Relaxed structures from a DFT study of CH2NH adsorbed on Ni(111)

They can include metastable forms and reference structures, such as a clean host or a free molecule. Learned potentials proposed many of the starting structures, and made any amorphous part.

A slab (CH3NNi64, net moment 39 μB), relaxed in rev-vdW-DF2 with the first 32 atoms held:
69
Lattice="9.8909 0 0 -4.9455 8.5658 0 0 0 22.5" pbc="T T F"
Ni 0 0 6
Ni 2.473 0 6
Ni 4.946 0 6
Ni 7.418 0 6
Ni -1.236 2.141 6
Ni 1.236 2.141 6
Ni 3.709 2.141 6
Ni 6.182 2.141 6
Ni -2.473 4.283 6
Ni 0 4.283 6
Ni 2.473 4.283 6
Ni 4.946 4.283 6
Ni -3.709 6.424 6
Ni -1.236 6.424 6
Ni 1.236 6.424 6
Ni 3.709 6.424 6
Ni 0 1.428 8.019
Ni 2.473 1.428 8.019
Ni 4.946 1.428 8.019
Ni 7.418 1.428 8.019
Ni -1.236 3.569 8.019
Ni 1.236 3.569 8.019
Ni 3.709 3.569 8.019
Ni 6.182 3.569 8.019
Ni -2.473 5.71 8.019
Ni 0 5.71 8.019
Ni 2.473 5.71 8.019
Ni 4.946 5.71 8.019
Ni -3.709 7.852 8.019
Ni -1.236 7.852 8.019
Ni 1.236 7.852 8.019
Ni 3.709 7.852 8.019
Ni 1.242 0.715 10.031
Ni 3.72 0.715 10.024
Ni 6.187 0.717 10.029
Ni 8.654 0.714 10.024
Ni 0.001 2.856 10.03
Ni 2.482 2.857 10.029
Ni 4.959 2.859 10.046
Ni 7.416 2.856 10.043
Ni 1.241 4.993 10.032
Ni 6.186 4.99 10.037
Ni -2.464 7.136 10.022
Ni 0.005 7.133 10.026
Ni 2.476 7.132 10.026
Ni 4.945 7.137 10.021
Ni -1.249 4.982 10.059
Ni 3.731 4.984 10.06
Ni 0.003 0.014 12.025
Ni 2.483 0.013 12.025
Ni -1.211 2.134 12.012
Ni 1.243 2.148 12.03
Ni 3.697 2.137 12.009
Ni 0.003 4.285 12.03
Ni 2.479 4.287 12.03
Ni -1.226 6.438 12.024
Ni 1.24 6.421 12.029
Ni 3.705 6.441 12.025
Ni -3.705 6.494 11.995
Ni 0.004 8.556 12.02
Ni 2.479 8.555 12.021
Ni 6.193 2.076 12.109
Ni -2.474 4.312 12.134
Ni 4.956 4.322 12.138
N 6.188 4.09 13.581
C 6.194 2.697 13.95
H 6.223 4.783 14.338
H 5.276 2.356 14.455
H 7.103 2.372 14.48

A slab (CH3NNi64, net moment 39.2 μB), relaxed in rev-vdW-DF2 with the first 32 atoms held:
69
Lattice="9.8909 0 0 -4.9455 8.5658 0 0 0 22.5" pbc="T T F"
Ni 0 0 6
Ni 2.473 0 6
Ni 4.946 0 6
Ni 7.418 0 6
Ni -1.236 2.141 6
Ni 1.236 2.141 6
Ni 3.709 2.141 6
Ni 6.182 2.141 6
Ni -2.473 4.283 6
Ni 0 4.283 6
Ni 2.473 4.283 6
Ni 4.946 4.283 6
Ni -3.709 6.424 6
Ni -1.236 6.424 6
Ni 1.236 6.424 6
Ni 3.709 6.424 6
Ni 0 1.428 8.019
Ni 2.473 1.428 8.019
Ni 4.946 1.428 8.019
Ni 7.418 1.428 8.019
Ni -1.236 3.569 8.019
Ni 1.236 3.569 8.019
Ni 3.709 3.569 8.019
Ni 6.182 3.569 8.019
Ni -2.473 5.71 8.019
Ni 0 5.71 8.019
Ni 2.473 5.71 8.019
Ni 4.946 5.71 8.019
Ni -3.709 7.852 8.019
Ni -1.236 7.852 8.019
Ni 1.236 7.852 8.019
Ni 3.709 7.852 8.019
Ni 1.236 0.708 10.033
Ni 3.715 0.708 10.017
Ni 6.195 0.708 10.022
Ni 2.481 2.848 10.023
Ni 0.004 2.852 10.028
Ni 4.956 2.858 10.025
Ni 7.424 2.853 10.027
Ni -1.233 4.994 10.027
Ni 1.241 4.993 10.028
Ni 3.716 4.994 10.028
Ni -2.486 7.124 10.044
Ni 0.003 7.135 10.025
Ni 2.486 7.128 10.042
Ni 4.946 7.142 10.047
Ni 8.677 0.704 10.062
Ni 6.186 5.015 10.058
Ni 2.532 0.022 11.988
Ni 7.404 0.005 12.016
Ni 3.721 2.135 12.021
Ni 6.19 2.132 12.025
Ni -1.237 2.153 12.029
Ni 1.249 2.16 12.019
Ni 4.951 4.233 12.024
Ni -2.456 4.27 12.022
Ni 0 4.281 12.031
Ni 2.458 4.251 12.018
Ni -1.221 6.413 12.019
Ni 1.219 6.415 12.023
Ni 0.013 8.562 12.023
Ni 0.006 0.058 12.127
Ni 3.666 6.366 12.06
Ni 6.179 6.411 12.149
N -4.308 7.597 13.615
C 4.896 6.394 13.757
H 3.758 6.509 13.831
H -3.546 7.773 14.277
H 5.246 5.669 14.503

A slab (CH3NNi64, net moment 39.1 μB), relaxed in rev-vdW-DF2 with the first 32 atoms held:
69
Lattice="9.8909 0 0 -4.9455 8.5658 0 0 0 22.5" pbc="T T F"
Ni 0 0 6
Ni 2.473 0 6
Ni 4.946 0 6
Ni 7.418 0 6
Ni -1.236 2.141 6
Ni 1.236 2.141 6
Ni 3.709 2.141 6
Ni 6.182 2.141 6
Ni -2.473 4.283 6
Ni 0 4.283 6
Ni 2.473 4.283 6
Ni 4.946 4.283 6
Ni -3.709 6.424 6
Ni -1.236 6.424 6
Ni 1.236 6.424 6
Ni 3.709 6.424 6
Ni 0 1.428 8.019
Ni 2.473 1.428 8.019
Ni 4.946 1.428 8.019
Ni 7.418 1.428 8.019
Ni -1.236 3.569 8.019
Ni 1.236 3.569 8.019
Ni 3.709 3.569 8.019
Ni 6.182 3.569 8.019
Ni -2.473 5.71 8.019
Ni 0 5.71 8.019
Ni 2.473 5.71 8.019
Ni 4.946 5.71 8.019
Ni -3.709 7.852 8.019
Ni -1.236 7.852 8.019
Ni 1.236 7.852 8.019
Ni 3.709 7.852 8.019
Ni 3.711 0.716 10.019
Ni 6.195 0.707 10.033
Ni 0.005 2.845 10.027
Ni 7.425 2.843 10.026
Ni 2.477 2.855 10.027
Ni 4.946 2.855 10.023
Ni -1.23 4.99 10.028
Ni 1.242 4.991 10.025
Ni 6.186 4.987 10.018
Ni -2.466 7.137 10.019
Ni 0.008 7.136 10.026
Ni 2.481 7.133 10.037
Ni 4.946 7.138 10.043
Ni 1.223 0.701 10.058
Ni 8.663 0.698 10.056
Ni 3.714 5.023 10.068
Ni 4.918 0 12.014
Ni 1.252 2.144 12.027
Ni 3.715 2.144 12.024
Ni 6.176 2.149 12.018
Ni -1.228 2.151 12.015
Ni -2.458 4.266 12.027
Ni 0.007 4.269 12.028
Ni 2.476 4.268 12.025
Ni 4.961 4.267 12.02
Ni -3.648 6.379 11.986
Ni -1.223 6.409 12.023
Ni 1.213 6.394 12.018
Ni -2.436 8.561 12.019
Ni 0.085 0.006 12.141
Ni 7.344 0.001 12.064
Ni 3.716 6.42 12.169
N 4.418 7.547 13.638
H 7.511 0.026 13.824
C 3.035 7.545 13.768
H 4.944 6.973 14.304
H 2.57 6.89 14.515

A slab (CH3NNi64, net moment 39 μB), relaxed in rev-vdW-DF2 with the first 32 atoms held:
69
Lattice="9.8909 0 0 -4.9455 8.5658 0 0 0 22.5" pbc="T T F"
Ni 0 0 6
Ni 2.473 0 6
Ni 4.946 0 6
Ni 7.418 0 6
Ni -1.236 2.141 6
Ni 1.236 2.141 6
Ni 3.709 2.141 6
Ni 6.182 2.141 6
Ni -2.473 4.283 6
Ni 0 4.283 6
Ni 2.473 4.283 6
Ni 4.946 4.283 6
Ni -3.709 6.424 6
Ni -1.236 6.424 6
Ni 1.236 6.424 6
Ni 3.709 6.424 6
Ni 0 1.428 8.019
Ni 2.473 1.428 8.019
Ni 4.946 1.428 8.019
Ni 7.418 1.428 8.019
Ni -1.236 3.569 8.019
Ni 1.236 3.569 8.019
Ni 3.709 3.569 8.019
Ni 6.182 3.569 8.019
Ni -2.473 5.71 8.019
Ni 0 5.71 8.019
Ni 2.473 5.71 8.019
Ni 4.946 5.71 8.019
Ni -3.709 7.852 8.019
Ni -1.236 7.852 8.019
Ni 1.236 7.852 8.019
Ni 3.709 7.852 8.019
Ni 1.237 0.716 10.025
Ni 3.712 0.705 10.022
Ni 6.188 0.71 10.029
Ni 8.66 0.712 10.028
Ni 2.48 2.851 10.027
Ni 4.953 2.851 10.028
Ni 7.428 2.853 10.027
Ni -1.213 4.983 10.044
Ni 1.247 5 10.048
Ni 3.707 4.985 10.041
Ni 6.191 4.994 10.025
Ni -2.468 7.131 10.016
Ni 0.011 7.133 10.033
Ni 4.942 7.133 10.022
Ni 0.01 2.874 10.058
Ni 2.46 7.126 10.061
Ni 4.947 0.019 12.019
Ni 7.434 0.011 12.03
Ni 1.25 2.091 12.024
Ni 3.743 2.107 12.018
Ni 6.2 2.139 12.031
Ni 8.656 2.129 12.023
Ni 4.98 4.272 12.023
Ni 7.42 4.274 12.018
Ni -3.708 6.421 12.023
Ni -1.28 6.448 11.987
Ni 3.737 6.428 12.015
Ni -4.94 8.557 12.025
Ni -2.471 8.558 12.02
Ni 2.536 4.22 12.059
Ni 0.024 4.27 12.148
Ni 1.242 6.482 12.125
N 0.626 5.451 13.616
C 1.323 4.252 13.75
H 2.466 4.379 13.818
H -0.128 5.623 14.289
H 0.989 3.526 14.502
